Relaxed structures from a DFT study of the aqueous cleavage of the Si-C bond of Si(OH)3-CH2OH (a cluster model of a low-k film, as made or after a plasma) by OH⁻; 3 further explicit waters

They can include metastable forms and fragments. Learned potentials proposed many of the starting structures.

The reactants' complex (1 C, 13 H, 8 O and 1 Si atoms, charge -1, singlet), relaxed in B3LYP-D4 in a continuum of water:
23
pbc="F F F"
O 0.516 0.708 -2.02
Si -0.452 -0.507 -1.44
O -1.656 -0.002 -0.523
O -0.919 -1.217 -2.882
C 0.598 -1.807 -0.539
O 0.906 -1.492 0.84
O -1.607 -1.014 1.873
O 2.403 0.686 1.402
O -1.559 2.4 0.532
O 1.112 2.599 -0.126
H 0.761 1.421 -1.379
H -1.732 -0.634 0.941
H -1.529 -1.965 -2.809
H 1.564 -1.933 -1.055
H 0.097 -2.793 -0.584
H 0.057 -1.373 1.327
H -2.153 -1.813 1.904
H 1.883 -0.129 1.167
H 3.299 0.516 1.076
H -1.746 2.279 1.474
H -1.623 1.474 0.13
H 0.186 2.618 0.218
H 1.595 1.979 0.472

The products' complex (1 C, 13 H, 8 O and 1 Si atoms, charge -1, singlet), relaxed in B3LYP-D4 in a continuum of water:
23
pbc="F F F"
O -2.207 1.203 0.738
Si -0.962 0.359 0.051
O -0.523 1.113 -1.377
O -1.694 -1.076 -0.321
C 0.512 -2.579 -2.601
O 0.172 -2.84 -1.242
O 0.345 0.237 0.947
O 1.985 -1.708 0.423
O 1.011 2.176 2.539
O -1.36 3.438 2.107
H 1.382 -0.917 0.636
H -1.227 1.223 -2.033
H -1.085 -1.769 -0.68
H 1.433 -3.112 -2.893
H -0.314 -2.933 -3.235
H 0.904 -2.505 -0.661
H 0.655 -1.499 -2.78
H -1.195 4.204 1.537
H 2.744 -1.334 -0.047
H -1.958 2.042 1.197
H 1.07 1.81 3.434
H 0.773 1.391 1.939
H -0.46 3.075 2.321

An intermediate (1 C, 13 H, 8 O and 1 Si atoms, charge -1, singlet), relaxed in B3LYP-D4 in a continuum of water:
23
pbc="F F F"
O -1.527 -1.44 -1.746
Si -0.117 -0.429 -1.389
O 1.326 0.655 -1.134
O 0.376 -0.589 -3.004
C 0.489 -1.623 -0.03
O 1.611 -1.152 0.751
O -1.136 0.836 -0.849
O 1.368 2.475 0.924
O 0.416 0.44 2.696
O -2.189 0.331 1.632
H -2.162 -1.492 -1.02
H 1.899 0.734 -1.909
H -0.232 -1.139 -3.518
H 0.75 -2.591 -0.499
H -0.341 -1.837 0.665
H 1.961 -0.401 0.225
H -0.639 1.643 -0.647
H 1.421 1.881 0.136
H 1.032 1.877 1.626
H -0.523 0.403 2.407
H 0.878 -0.188 2.092
H -2.761 1.072 1.883
H -1.898 0.534 0.708
